Relaxed structures: amorphous SiO2/HfO2 with an oxide layer of 50% Al and 50% Sm

Each slab has the added oxide between SiO2 below and HfO2 above. Learned potentials melted, quenched and relaxed it. DFT then relaxed only its middle, for up to 12 steps.

A slab (Al4Hf24O108Si24Sm4), relaxed in r2SCAN:
164
Lattice="10.5 0 0 0 10.5 0 0 0 29" pbc="T T F"
O 1.223 1.496 5.53
O 0.797 4.043 5.523
O 8.543 4.627 5.499
O 10.306 6.548 5.521
O 3.434 2.932 5.814
O 5.775 4.204 5.76
O 0.224 9.252 5.859
Si 10.056 5 6.003
Si 1.808 2.898 6.139
Si 1.114 0.074 6.311
Si 7.151 4.893 6.323
O 6.842 6.506 6.355
O 2.092 7.518 6.351
Si 0.482 7.724 6.403
O 2.669 10.062 6.365
Si 4.738 3.371 6.717
O 4.549 8.046 6.661
Si 3.081 8.616 6.999
Si 5.918 7.465 7.292
O 5.706 2.26 7.487
O 10.038 4.964 7.634
O 0.391 0.531 7.679
O 1.788 3.089 7.776
O 7.397 4.171 7.77
O 6.677 8.809 7.774
O 8.363 1.619 7.864
O 4.088 4.281 7.913
O 0.072 7.45 7.979
Si 7.131 2.637 8.254
Si 9.507 0.617 8.487
Si 2.647 4.184 8.649
O 1.87 5.605 8.638
O 5.611 6.534 8.584
O 2.691 8.867 8.564
O 8.942 9.605 8.592
Si 0.286 5.98 8.659
Si 7.537 9.067 9.119
O 10.247 1.534 9.714
O 6.988 2.394 9.855
O 7.864 7.763 9.941
O 2.274 3.232 9.989
O 9.878 6.018 10.008
Si 2.196 9.358 10.019
O 6.85 10.24 9.998
O 2.128 0.499 10.069
Si 1.288 1.874 10.213
Si 5.72 6.091 10.162
O 0.911 8.541 10.466
O 4.6 4.941 10.574
O 7.193 5.486 10.56
Si 8.469 6.487 10.692
Si 7.1 1.109 10.885
O 3.407 8.991 11.068
O 5.392 7.328 11.219
O 8.426 0.98 11.775
O 1.012 2.169 11.838
O 0.821 4.954 11.833
O 5.833 1.267 11.909
Si 4.04 7.838 11.979
Si 3.973 4.958 12.102
O 3.142 6.416 12.078
O 8.897 6.911 12.191
Sm 0.76 7.148 12.188
Si 1.362 3.661 12.539
O 3.008 3.786 12.615
Sm 10.122 0.728 13.188
O 5.186 5.048 13.155
O 1.015 9.385 13.158
Si 5.902 0.715 13.417
O 6.431 9.666 13.428
O 3.815 8.335 13.499
O 0.632 3.45 13.97
Al 8.697 6.713 13.971
O 4.391 0.696 14.086
O 7.651 5.324 14.154
Hf 2.615 9.913 14.19
O 6.815 1.652 14.445
Si 6.099 5.528 14.416
O 10.349 6.346 14.397
O 5.793 7.162 14.519
O 8.116 8.191 14.691
Si 6.572 8.638 14.704
O 1.534 0.946 14.764
O 9.435 1.39 15.316
Hf 0.337 4.724 15.489
Al 8.077 2.493 15.621
O 5.435 5 15.777
Sm 3.784 6.939 15.863
O 2.414 8.934 15.891
O 5.704 9.345 15.891
O 2.192 5.346 15.973
Al 0.551 1.479 16.084
Sm 5.216 1.31 16.201
O 9.099 3.88 16.185
O 1.109 3.005 16.7
O 6.792 2.801 16.788
O 0.771 0.38 17.496
O 3.988 2.944 17.541
O 6.982 0.354 17.615
O 7.095 7.766 17.609
O 0.212 5.226 17.726
O 3.958 0.246 17.791
Hf 5.714 4.254 17.83
O 3.987 5.544 17.768
O 4.045 8.172 17.8
Hf 2.318 4.19 17.856
Hf 2.32 9.484 17.9
O 7.546 5.095 17.969
Al 9.137 4.278 18.053
Hf 5.866 9.175 18.089
O 9.23 2.585 18.706
O 1.854 7.831 18.915
Hf 7.458 1.364 19.223
Hf 7.501 6.724 19.248
Hf 0.348 1.346 19.284
Hf 3.948 1.605 19.313
O 2.074 2.607 19.256
O 5.787 2.633 19.264
Hf 0.294 6.572 19.334
O 9.255 7.718 19.279
Hf 4.003 6.768 19.365
O 2.155 0.056 19.714
O 2.22 5.332 19.683
O 5.583 5.334 19.687
O 5.712 7.871 19.717
O 5.69 0.097 19.775
O 9.181 0.252 19.765
O 9.226 5.161 19.777
O 0.415 1.22 21.393
O 3.921 1.216 21.387
O 7.426 1.217 21.388
O 0.424 6.472 21.401
O 3.93 6.471 21.393
O 7.425 6.47 21.397
O 0.422 3.946 21.591
O 3.925 3.943 21.578
O 7.424 3.942 21.587
O 0.42 9.192 21.593
O 3.921 9.191 21.587
O 7.424 9.189 21.589
Hf 2.175 5.062 21.877
Hf 5.675 5.061 21.875
Hf 9.172 5.061 21.883
Hf 2.171 10.309 21.876
Hf 5.673 10.305 21.87
Hf 9.171 10.309 21.877
Hf 0.421 2.474 22.977
Hf 3.923 2.474 22.969
Hf 7.422 2.469 22.974
Hf 0.422 7.725 22.987
Hf 3.924 7.722 22.98
Hf 7.422 7.722 22.983
O 2.171 1.181 23.344
O 5.673 1.177 23.339
O 9.168 1.179 23.35
O 2.176 3.622 23.399
O 5.67 3.619 23.4
O 9.17 3.621 23.407
O 2.181 6.43 23.352
O 5.674 6.427 23.353
O 9.172 6.429 23.359
O 2.172 8.873 23.407
O 5.672 8.871 23.403
O 9.17 8.873 23.411

A slab (Al4Hf24O108Si24Sm4), relaxed in r2SCAN:
164
Lattice="10.5 0 0 0 10.5 0 0 0 29" pbc="T T F"
O 4.267 8.167 5.209
O 4.216 2.88 5.338
O 5.078 5.465 5.263
O 3.462 0.288 5.452
O 9.48 2.924 5.649
O 1.594 2.156 5.731
O 6.843 3.628 5.702
O 1.657 8.867 5.848
Si 5.203 6.975 5.888
Si 3.172 1.799 6.008
Si 5.261 3.991 5.963
O 6.788 7.422 5.991
Si 3.259 9.254 5.959
O 10.28 0.239 6.085
O 8.656 5.58 6.172
O 9.494 8.159 6.22
Si 0.085 1.847 6.281
Si 8.335 3.964 6.276
Si 0.212 9.227 6.572
Si 8.275 7.118 6.652
O 4.516 6.729 7.328
O 3.715 9.208 7.53
O 3.427 1.845 7.619
O 4.916 3.97 7.575
O 0.013 2.103 7.882
O 8.313 3.641 7.857
O 0.502 9.185 8.19
O 8.092 7.309 8.273
Si 3.869 7.798 8.328
Si 4.4 2.756 8.548
Si 9.313 2.744 8.75
O 2.362 7.375 8.756
O 5.733 1.923 8.943
Si 1.048 8.144 9.296
O 8.238 1.761 9.495
O 10.354 7.12 9.643
O 4.763 7.752 9.649
Si 8.739 7.1 9.716
O 3.718 3.408 9.843
O 10.206 3.304 9.972
Si 6.825 2.261 10.095
O 8.334 5.731 10.438
O 6.668 3.816 10.567
O 8.106 8.325 10.565
O 1.367 8.997 10.671
O 1.705 1.476 11.022
Si 0.704 2.753 11.18
Si 3.252 4.165 11.232
O 3.599 5.757 11.15
Si 4.55 7.092 11.154
Si 7.096 5.178 11.318
O 6.518 1.433 11.435
O 1.658 4.073 11.39
O 6.001 6.353 11.489
Sm 3.162 0.021 11.901
O 4.066 8.375 11.986
Si 8.166 8.696 12.113
Si 0.734 8.769 12.182
O 9.662 9.354 12.306
O 10.233 2.555 12.459
O 3.926 3.33 12.456
O 0.825 7.253 12.598
O 7.04 9.738 12.551
O 7.664 4.841 12.841
Si 6.702 0.792 12.892
O 8.096 7.422 13.095
O 1.501 9.826 13.141
O 5.235 1.072 13.606
Si 8.269 6.011 13.831
O 7.869 1.319 13.911
Al 4.51 2.737 13.952
O 9.794 5.508 14.066
Sm 9.438 3.182 14.3
Al 0.528 6.843 14.264
Sm 9.916 10.175 14.594
O 5.707 3.705 14.708
O 10.245 8.169 15.029
O 0.569 1.605 15.097
O 3.252 2.337 15.246
O 1.853 6.197 15.209
O 7.561 6.005 15.294
O 6.962 9.24 15.313
Si 1.723 2.381 15.862
O 1.044 3.857 16.03
Sm 6.812 0.911 16.067
Hf 6.901 7.702 16.331
O 8.099 3.062 16.416
O 5.309 6.327 16.391
Hf 6.212 4.346 16.464
Si 1.288 5.437 16.481
O 8.95 0.126 16.598
O 4.672 0.042 16.734
O 10.349 6.009 16.933
Al 3.974 1.614 17.119
O 5.441 2.55 17.07
O 2.134 1.792 17.347
O 2.304 5.458 17.791
O 5.658 8.31 17.891
O 8.202 7.963 17.994
Hf 4.259 6.569 18.13
O 5 4.706 18.225
O 7.644 4.845 18.172
O 3.178 8.408 18.326
Al 4.445 9.706 18.286
O 7.453 1.201 18.445
Hf 8.765 2.912 18.375
Hf 9.222 10.24 18.477
Hf 9.248 6.202 18.572
O 0.448 9.365 18.669
O 3.914 1.056 18.876
O 10.248 1.491 18.907
O 10.197 4.282 18.974
Hf 1.828 1.274 19.45
Hf 1.486 4.92 19.718
O 0.302 6.691 19.716
Hf 6.777 8.235 19.712
Hf 1.7 8.262 19.707
Hf 6.292 4.716 19.818
O 5.444 6.633 19.804
O 5.468 9.864 19.806
Hf 5.977 1.389 19.876
O 2.285 3.076 20.095
O 7.805 3.104 20.149
O 2.801 6.449 20.16
O 7.978 6.503 20.228
O 8.155 9.751 20.165
O 5.207 3.103 20.277
O 2.458 10.056 20.296
O 1.501 1.273 21.844
O 6.751 1.27 21.844
O 1.501 4.771 21.846
O 6.748 4.773 21.846
O 1.501 8.273 21.843
O 6.751 8.268 21.843
O 4.029 1.273 22.045
O 9.281 1.269 22.044
O 4.029 4.775 22.044
O 9.279 4.767 22.045
O 4.03 8.273 22.042
O 9.279 8.27 22.041
Hf 2.918 3.023 22.328
Hf 8.168 3.018 22.33
Hf 2.917 6.524 22.329
Hf 8.168 6.519 22.328
Hf 2.918 10.022 22.329
Hf 8.169 10.021 22.328
Hf 0.257 1.268 23.431
Hf 5.504 1.271 23.431
Hf 0.254 4.767 23.431
Hf 5.503 4.772 23.432
Hf 0.254 8.268 23.43
Hf 5.506 8.271 23.43
O 1.552 3.02 23.802
O 6.799 3.02 23.8
O 1.552 6.522 23.802
O 6.803 6.524 23.803
O 1.552 10.02 23.802
O 6.801 10.023 23.8
O 4.358 3.025 23.857
O 9.611 3.018 23.856
O 4.361 6.525 23.855
O 9.612 6.519 23.853
O 4.36 10.021 23.855
O 9.611 10.019 23.855

A slab (Al4Hf24O108Si24Sm4), relaxed in r2SCAN:
164
Lattice="10.5 0 0 0 10.5 0 0 0 29" pbc="T T F"
O 6.141 0.869 5.239
O 5.346 5.989 5.417
O 4.824 8.987 5.36
O 8.602 1.873 5.526
O 6.362 3.542 5.465
O 3.577 0.885 5.859
Si 7.016 2.098 5.866
Si 4.957 0.007 5.967
O 0.947 1.643 6
O 10.083 3.88 5.988
O 9.335 6.486 6.05
Si 5.143 7.518 6.027
O 1.465 5.712 6.093
Si 9.977 2.309 6.335
Si 5.979 4.816 6.395
Si 10.425 5.354 6.545
O 6.708 7.78 6.507
Si 2.174 0.802 6.68
O 1.809 9.721 6.651
Si 7.979 6.825 6.925
O 3.753 7.246 6.89
O 7.331 5.355 7.114
Si 2.366 6.455 7.244
O 6.782 2.084 7.478
O 5.356 10.391 7.564
O 5.014 4.557 7.676
O 1.222 7.476 7.789
O 9.706 1.882 7.881
Si 1.21 9.049 7.999
O 10.347 5.186 8.16
O 8.545 7.534 8.245
Si 6.513 0.741 8.335
O 2.41 1.189 8.276
O 10.334 9.829 8.274
O 2.702 5.34 8.371
O 7.905 10.429 8.354
Si 9.359 0.531 8.715
Si 4.13 4.897 8.992
O 2.145 9.314 9.294
Si 9.701 5.109 9.647
Si 2.541 0.333 9.65
O 8.061 5.44 9.717
O 6.218 1.163 9.834
Si 8.469 7.046 9.775
O 3.983 3.56 9.94
O 4.715 6.045 10.01
O 9.294 1.099 10.268
O 9.989 6.633 10.314
O 3.935 0.204 10.414
O 10.054 3.721 10.361
O 7.586 8.158 10.504
O 1.517 1.028 10.658
Si 5.332 0.639 11.052
Si 9.349 2.498 11.2
Si 4.124 3.25 11.539
Si 4.732 6.124 11.651
O 5.992 9.858 11.782
Si 6.826 8.452 11.912
O 5.085 1.977 11.954
O 8.018 2.868 11.952
Si 1.559 1.656 12.148
O 2.653 2.864 12.113
O 4.907 4.548 12.172
O 5.994 7.048 12.171
O 3.396 6.669 12.296
O 10.481 2.073 12.37
O 7.989 8.647 13.002
O 1.761 0.467 13.198
Sm 9.444 10.405 13.485
O 1.185 5.472 13.653
Al 2.415 6.716 13.709
Sm 6.921 3.156 13.986
O 7.966 1.201 14.287
O 2.516 8.323 14.37
O 5.646 8.755 14.481
Al 1.912 9.954 14.613
O 5.365 1.423 14.867
O 2.302 3.164 14.882
Si 1.535 4.567 14.949
Sm 7.427 7.165 14.891
O 4.871 3.878 15.01
O 0.249 9.735 15.043
Hf 6.609 10.33 15.105
O 7.949 4.844 15.23
O 2.917 5.717 15.309
O 9.512 6.981 15.625
O 8.294 9.308 15.648
O 2.915 0.283 15.831
Hf 3.803 2.209 15.906
Si 4.382 5.135 15.864
O 5.439 6.343 15.862
O 0.357 4.452 16.011
Sm 4.065 8.489 16.168
Hf 10.112 8.583 16.702
Hf 9.26 5.296 16.832
O 5.77 9.894 16.814
O 1.509 9.11 17.205
O 4.243 4.623 17.399
Al 2.076 0.276 17.614
O 2.411 2.189 17.636
O 4.868 2.102 17.663
O 0.16 6.782 17.736
O 7.589 6.951 17.706
O 7.633 4.366 17.974
O 4.46 7.247 17.979
O 0.365 0.917 18.081
O 7.633 1.308 18.169
Hf 5.95 5.726 18.215
Hf 5.692 0.43 18.481
O 9.031 9.364 18.466
O 3.641 10.026 18.532
Al 9.218 0.613 18.615
O 10.203 4.319 18.723
Hf 0.876 2.684 19.199
Hf 3.888 3.176 19.243
Hf 7.441 3.003 19.442
O 2.198 4.338 19.385
Hf 0.759 5.992 19.404
Hf 7.798 8.012 19.447
O 5.683 4.213 19.546
Hf 4.109 8.306 19.551
O 6.098 9.309 19.557
O 9.385 1.863 19.912
O 6.038 6.853 19.934
O 2.452 7.103 19.94
O 2.533 1.787 20.04
O 5.87 1.779 20.015
O 9.401 6.842 20.021
O 0.693 2.998 21.616
O 4.187 3.001 21.615
O 7.695 2.998 21.613
O 0.692 8.247 21.611
O 4.187 8.25 21.611
O 7.695 8.248 21.609
O 0.696 0.471 21.806
O 4.195 0.475 21.805
O 7.696 0.473 21.807
O 0.698 5.72 21.807
O 4.195 5.724 21.806
O 7.697 5.722 21.801
Hf 2.445 1.592 22.099
Hf 5.946 1.59 22.098
Hf 9.447 1.589 22.099
Hf 2.445 6.841 22.098
Hf 5.947 6.84 22.093
Hf 9.448 6.839 22.094
Hf 0.696 4.254 23.2
Hf 4.195 4.257 23.198
Hf 7.697 4.256 23.194
Hf 0.695 9.503 23.196
Hf 4.194 9.506 23.196
Hf 7.696 9.502 23.194
O 2.446 0.156 23.625
O 5.945 0.154 23.624
O 9.446 0.152 23.626
O 2.444 2.965 23.571
O 5.944 2.965 23.566
O 9.446 2.962 23.569
O 2.448 5.407 23.628
O 5.948 5.405 23.621
O 9.445 5.405 23.623
O 2.443 8.214 23.567
O 5.945 8.213 23.561
O 9.445 8.211 23.564

A slab (Al4Hf24O108Si24Sm4), relaxed in r2SCAN:
164
Lattice="10.5 0 0 0 10.5 0 0 0 29" pbc="T T F"
O 1.266 4.502 5.365
O 9.204 5.132 5.543
O 0.423 7.21 5.474
O 2.024 1.841 5.691
O 6.231 4.824 5.73
O 7.524 7.031 5.799
O 1.295 9.807 5.759
Si 0.225 5.643 5.93
O 9.134 9.117 5.914
O 6.347 9.361 5.88
O 3.734 3.728 6.074
Si 7.704 5.474 6.137
Si 2.143 3.384 6.194
Si 0.193 8.676 6.199
O 3.873 10.435 6.283
Si 2.305 0.413 6.425
Si 7.675 8.526 6.361
Si 4.957 4.532 6.759
Si 5.14 9.681 6.956
O 4.251 5.845 7.397
O 0.579 5.734 7.524
O 1.551 3.405 7.736
O 7.866 5.01 7.686
O 4.654 8.32 7.695
O 0.396 8.59 7.79
O 2.048 0.667 8.008
O 5.615 3.677 7.976
O 7.579 8.41 7.986
O 5.914 10.472 8.157
O 7.849 2.363 8.425
Si 7.139 3.821 8.505
Si 4.088 7.032 8.485
Si 1.022 4.642 8.648
O 2.556 7.418 8.835
Si 7.001 9.549 8.98
Si 1.189 8.236 9.139
O 8.288 10.479 9.344
O 10.218 4.666 9.627
Si 2.123 0.562 9.686
O 2.237 4.912 9.691
O 4.978 6.571 9.716
Si 8.146 1.52 9.774
O 7.128 4.327 10.021
O 0.152 7.297 10.039
O 1.611 9.541 9.974
O 3.637 0.772 10.337
O 6.523 8.832 10.327
O 1.205 1.535 10.587
O 9.333 2.151 10.604
Si 10.198 5.89 10.72
O 6.861 1.627 10.757
Si 2.259 4.873 11.333
Si 4.795 6.476 11.285
Si 7.357 4.886 11.488
O 8.754 5.755 11.501
Si 0.022 1.881 11.692
O 0.832 5.537 11.842
O 3.322 6.062 11.763
Si 4.235 0.879 11.859
O 2.747 3.535 11.949
O 5.992 5.63 11.896
Si 6.136 8.916 11.896
O 4.812 7.924 12.004
O 5.417 10.319 12.135
Si 6.781 2.103 12.302
O 5.127 2.221 12.414
O 7.448 3.61 12.515
O 10.098 0.558 12.582
O 0.076 3.09 12.732
O 7.2 8.381 12.897
O 3.095 0.733 12.971
O 7.615 1.167 13.299
Si 9.049 0.545 13.829
Sm 3.396 3.028 14.028
Sm 9.502 4.777 13.989
Sm 3.566 7.391 13.999
O 7.556 5.947 14.11
O 9.845 7.074 14.085
Al 8.154 7.678 14.243
O 1.803 8.98 14.154
O 8.866 9.517 14.386
O 3.946 5.15 14.543
Al 2.855 10.371 14.527
Al 0.681 7.836 14.885
O 4.225 9.337 15.004
O 9.486 1.201 15.246
O 1.776 6.458 15.18
O 5.216 2.842 15.401
O 2.827 1.32 15.539
Sm 6.204 4.857 15.49
O 8.527 3.793 15.751
O 7.761 7.939 16.053
Al 3.084 5.669 16.19
O 4.422 6.925 16.169
O 0.213 8.503 16.448
Hf 8.968 9.856 16.454
O 3.202 4.03 16.901
Hf 4.138 2.128 16.98
Hf 4.547 8.793 16.953
O 7.594 0.725 17.147
Hf 9.095 2.441 17.124
O 4.872 0.282 17.227
O 10.103 0.623 17.642
O 6.476 5.521 17.619
O 2.323 6.113 17.776
O 2.848 9.036 17.892
O 0.128 3.547 18.008
O 9.584 6.345 17.953
Hf 7.61 7.242 17.968
Hf 0.846 7.437 18.078
O 6.127 8.687 18.265
O 8.817 8.848 18.322
O 5.681 2.489 18.462
O 2.809 2.114 18.591
O 8.141 3.394 18.703
Hf 6.269 0.452 18.773
Hf 2.506 4.31 18.901
Hf 6.266 4.308 19.241
Hf 2.609 0.052 19.278
Hf 9.613 4.766 19.252
O 0.836 8.809 19.439
Hf 9.794 10.203 19.431
O 4.329 4.894 19.48
O 7.98 0.605 19.843
O 0.951 5.574 19.763
O 7.794 5.834 19.778
O 4.477 0.373 19.857
O 0.898 0.844 19.922
O 6.167 4.542 21.459
O 9.664 4.545 21.456
O 2.664 4.55 21.456
O 2.659 9.796 21.456
O 6.165 9.793 21.461
O 9.655 9.796 21.459
O 2.662 7.073 21.642
O 6.161 7.067 21.649
O 9.659 7.07 21.646
O 2.664 1.82 21.657
O 6.165 1.817 21.664
O 9.662 1.821 21.66
Hf 0.911 0.706 21.945
Hf 0.91 5.955 21.934
Hf 4.41 5.953 21.94
Hf 7.911 5.951 21.94
Hf 4.412 0.706 21.952
Hf 7.913 0.703 21.953
Hf 2.664 3.292 23.042
Hf 6.166 3.288 23.046
Hf 9.666 3.291 23.044
Hf 2.66 8.537 23.035
Hf 6.162 8.534 23.04
Hf 9.66 8.535 23.038
O 0.913 4.581 23.407
O 4.411 4.58 23.412
O 7.916 4.579 23.414
O 0.907 9.825 23.41
O 4.407 9.824 23.414
O 7.91 9.823 23.419
O 0.915 2.14 23.473
O 4.413 2.14 23.478
O 7.915 2.138 23.481
O 0.912 7.385 23.462
O 4.408 7.385 23.466
O 7.911 7.383 23.466

A slab (Al4Hf24O108Si24Sm4), relaxed in r2SCAN:
164
Lattice="10.5 0 0 0 10.5 0 0 0 29" pbc="T T F"
O 4.432 2.27 5.215
O 1.666 3.479 5.332
O 6.175 0.134 5.5
O 7.003 2.709 5.633
O 9.395 3.806 5.559
Si 5.783 1.675 5.942
Si 3.135 2.977 5.948
O 8.606 9.774 5.884
O 7.207 5.324 6.175
O 6.801 7.912 6.157
O 0.163 8.031 6.207
Si 0.353 3.848 6.283
Si 7.929 3.869 6.286
Si 7.053 9.508 6.327
O 0.58 0.2 6.44
O 3.737 4.37 6.513
Si 10.016 9.482 6.623
O 2.503 6.864 6.66
O 0.433 5.36 6.9
O 2.725 1.775 6.953
Si 6.63 6.561 7.062
Si 0.928 6.899 7.113
Si 3.577 5.791 7.259
Si 1.262 1.297 7.443
O 0.365 2.667 7.43
O 5.041 6.431 7.351
O 5.627 1.62 7.576
O 8.175 3.65 7.872
O 6.676 9.743 7.899
O 9.646 9.429 8.192
O 7.392 6.573 8.507
Si 6.426 0.661 8.634
O 2.892 5.455 8.69
O 0.65 7.372 8.668
O 1.536 0.612 8.872
O 7.923 1.244 8.897
Si 8.11 2.819 9.288
Si 10.269 8.551 9.407
O 2.338 2.899 9.573
O 5.55 0.438 9.902
Si 2.325 4.492 9.862
O 9.528 3.061 10
Si 7.942 6.733 10.049
O 8.986 7.933 10.137
Si 1.882 1.476 10.219
O 0.828 5.008 10.174
O 6.927 3.135 10.415
O 0.703 9.224 10.488
O 8.737 5.419 10.64
Si 9.978 4.384 10.832
O 3.095 0.599 10.873
O 6.747 7.118 11.038
O 3.284 4.608 11.127
Si 4.674 0.553 11.215
Sm 2.499 8.533 11.419
O 0.925 1.663 11.49
O 4.691 9.515 11.737
Al 5.59 8.021 11.905
O 5.171 1.856 12.006
Si 6.354 3.025 11.973
O 4.279 6.839 11.953
O 10.409 3.875 12.309
O 5.642 4.506 12.322
Si 4.135 5.24 12.32
Si 0.609 2.502 12.882
O 7.402 2.661 13.117
O 1.769 7.875 13.208
O 6.163 8.311 13.482
O 3.452 5.031 13.719
O 10.116 1.651 13.826
O 1.966 2.622 13.81
O 9.002 5.837 13.979
Sm 6.919 6.12 14.086
O 7.755 10.296 14.541
Al 2.294 4.202 14.718
Hf 8.282 1.787 14.825
Si 1.803 8.247 14.768
Si 6.61 9.159 14.802
O 0.616 4.494 14.91
O 2.808 9.545 15.014
O 0.411 8.995 15.132
Si 9.658 5.021 15.195
Sm 1.25 0.802 15.624
O 8.596 3.775 15.58
O 2.28 6.958 15.623
O 7.344 7.928 15.564
O 6.044 5.091 15.739
O 5.493 9.859 15.677
O 9.539 0.92 16.293
O 6.792 1.992 16.26
Sm 9.106 9.109 16.323
O 2.928 4.258 16.383
Al 3.923 9.835 16.355
O 9.659 5.965 16.523
O 3.401 0.968 16.839
Hf 6.87 3.954 16.991
Hf 3.049 6.237 17.314
O 3.802 8.4 17.4
O 1.133 2.182 17.615
O 0.841 9.967 17.74
Hf 3.067 2.711 17.914
O 5.242 3.067 18.039
O 8.355 2.61 18.141
O 4.99 6.314 18.093
O 8.72 7.858 18.162
Hf 6.626 1.3 18.259
O 1.46 7.109 18.289
Hf 10.055 1.153 18.414
Hf 10.086 6.385 18.391
O 8.13 10.415 18.372
O 3.123 4.587 18.86
O 5.398 10.295 18.904
O 6.914 4.745 19.029
Hf 4.814 8.182 19.151
O 9.883 4.774 19.341
Hf 1.267 8.951 19.413
Hf 4.877 5.037 19.605
Hf 8.474 8.925 19.802
O 3.349 1.857 19.864
Hf 8.442 3.609 19.885
O 3.183 9.444 19.908
O 10.185 10.089 19.885
Al 4.186 0.366 20.026
O 6.771 2.055 20.114
O 9.955 2.197 20.113
O 3.642 6.883 20.068
O 10.165 7.613 20.123
O 6.658 7.878 20.056
O 1.422 0.484 21.71
O 4.923 0.488 21.709
O 8.43 0.484 21.71
O 1.421 5.734 21.711
O 4.92 5.737 21.709
O 8.43 5.735 21.71
O 1.421 3.012 21.906
O 4.918 3.015 21.903
O 8.419 3.012 21.908
O 1.418 8.262 21.909
O 4.918 8.264 21.906
O 8.415 8.261 21.908
Hf 3.169 1.901 22.193
Hf 6.668 1.902 22.194
Hf 10.17 1.899 22.193
Hf 10.167 7.149 22.196
Hf 3.167 7.151 22.195
Hf 6.666 7.151 22.196
Hf 1.421 4.486 23.295
Hf 4.919 4.487 23.293
Hf 8.422 4.486 23.294
Hf 1.419 9.736 23.295
Hf 4.919 9.737 23.295
Hf 8.419 9.735 23.295
O 3.168 0.531 23.666
O 6.671 0.531 23.664
O 10.171 0.529 23.668
O 3.171 3.34 23.719
O 6.667 3.341 23.719
O 10.171 3.34 23.717
O 3.169 5.782 23.668
O 6.67 5.78 23.665
O 10.171 5.78 23.67
O 3.169 8.591 23.72
O 6.665 8.59 23.723
O 10.166 8.589 23.72

A slab (Al4Hf24O108Si24Sm4), relaxed in r2SCAN:
164
Lattice="10.5 0 0 0 10.5 0 0 0 29" pbc="T T F"
O 7.487 4.775 5.232
O 4.785 4.361 5.341
O 6.222 2.207 5.504
O 2.153 3.563 5.701
O 9.976 4.324 5.665
O 9.567 6.902 5.697
Si 6.265 3.812 5.79
O 1.538 8.068 5.917
O 0.274 1.742 5.991
Si 8.825 5.439 5.995
O 9.984 9.557 6.086
O 6.051 10.086 6.064
O 8.296 1.01 6.157
Si 0.625 3.317 6.235
Si 3.409 4.463 6.224
O 2.889 5.972 6.246
O 4.306 8.141 6.321
Si 10.488 8.053 6.435
Si 6.728 1.001 6.488
Si 9.77 0.587 6.578
Si 2.859 7.511 6.685
Si 5.507 8.925 7.067
O 6.395 3.799 7.41
O 8.242 5.737 7.481
O 6.797 7.999 7.505
O 0.604 3.731 7.789
O 3.838 4.085 7.758
O 6.477 1.127 8.116
O 0.049 7.833 8.086
O 9.853 0.628 8.185
Si 7.15 6.618 8.298
O 2.609 7.785 8.269
Si 5.287 4.387 8.42
O 4.895 9.647 8.385
O 5.663 5.964 8.486
Si 5.391 0.505 9.109
Si 1.262 8.168 9.107
Si 0.791 3.444 9.435
O 1.265 9.779 9.412
Si 0.04 0.365 9.609
O 4.236 1.499 9.615
O 7.863 6.619 9.716
O 5.573 3.888 9.941
O 0.232 1.987 9.992
O 2.343 3.244 9.981
O 0.176 4.756 10.183
O 6.303 0.154 10.42
O 8.172 3.203 10.395
O 1.079 7.232 10.417
Si 3.229 2.131 10.749
O 9.535 10.277 10.689
Si 6.87 3.889 10.925
O 6.533 8.075 11.033
Si 0.198 6.076 11.166
Si 7.651 6.876 11.328
O 2.451 0.83 11.357
Si 5.901 9.469 11.475
Sm 8.322 1.294 11.59
O 4.291 9.38 11.574
O 9.27 6.779 11.665
O 7.006 5.334 11.764
O 3.936 2.824 12.063
O 6.487 2.853 12.192
Si 3.057 10.169 12.334
O 0.786 5.616 12.607
O 1.877 9.082 12.75
O 6.738 10.047 12.749
Si 5.151 3.058 13.098
O 7.215 7.242 13.218
O 3.64 0.332 13.638
O 9.35 1.383 13.59
O 5.297 4.617 13.669
Al 6.925 5.559 13.731
Al 7.16 8.842 13.937
O 8.674 5.192 14.114
Al 10.398 5.794 14.067
Si 1.517 8.778 14.295
O 5.253 2.316 14.54
O 8.709 9.379 14.595
Si 9.581 0.307 14.687
O 0.519 7.484 14.711
O 0.55 10.015 14.893
O 2.812 8.731 15.244
O 5.984 8.915 15.206
O 0.104 4.653 15.525
Sm 4.451 0.103 15.605
O 6.648 5.464 15.625
Hf 4.66 3.98 15.754
O 3.075 5.251 15.873
O 3.116 2.72 16.065
Hf 8.557 4.878 16.193
O 9.307 0.625 16.267
O 8.78 7.045 16.345
Hf 9.809 8.71 16.391
Hf 1.676 3.988 16.649
Sm 6.464 7.565 16.877
Sm 2.809 7.243 16.967
O 8.183 3.101 17.16
O 6.128 0.563 17.375
O 5.348 3.736 17.533
O 0.952 8.662 17.565
O 4.413 9.116 17.634
O 4.785 6.368 17.709
Hf 7.947 1.131 17.787
O 8.433 9.304 17.842
O 1.284 5.596 17.87
O 1.357 2.697 18.249
O 8.877 5.324 18.2
Al 10.436 5.785 18.936
O 4.08 1.611 19.114
Hf 4.966 10.372 19.051
O 9.362 1.922 19.234
O 6.875 2.217 19.329
O 6.688 7.355 19.274
Hf 5.079 3.243 19.387
Hf 8.277 3.719 19.367
O 2.937 7.383 19.406
Hf 4.703 6.517 19.629
O 10.155 7.403 19.625
Hf 8.248 8.41 19.623
Hf 1.458 8.789 19.551
Hf 0.68 2.074 19.859
O 10.268 4.356 20.046
O 6.622 4.73 20.043
O 3.733 4.775 19.967
O 3.092 9.939 20.038
O 6.827 9.936 19.994
O 0.113 10.295 20.026
O 1.497 3.363 21.659
O 5 3.36 21.657
O 8.494 3.362 21.656
O 1.502 8.613 21.663
O 4.995 8.611 21.656
O 8.496 8.611 21.659
O 1.497 0.64 21.855
O 4.995 0.639 21.855
O 8.497 0.637 21.853
O 1.498 5.891 21.853
O 4.998 5.888 21.851
O 8.498 5.89 21.853
Hf 3.247 4.776 22.139
Hf 6.746 4.776 22.14
Hf 10.247 4.778 22.14
Hf 3.246 10.025 22.144
Hf 6.745 10.026 22.141
Hf 10.247 10.027 22.144
Hf 1.497 2.113 23.243
Hf 4.997 2.114 23.244
Hf 8.496 2.114 23.241
Hf 1.499 7.362 23.245
Hf 4.998 7.363 23.241
Hf 8.498 7.363 23.244
O 3.248 3.408 23.615
O 6.747 3.41 23.617
O 10.244 3.41 23.614
O 3.25 8.658 23.621
O 6.744 8.659 23.616
O 10.246 8.659 23.619
O 3.245 0.967 23.67
O 6.747 0.968 23.666
O 10.246 0.968 23.668
O 3.249 6.215 23.666
O 6.748 6.217 23.665
O 10.248 6.217 23.667
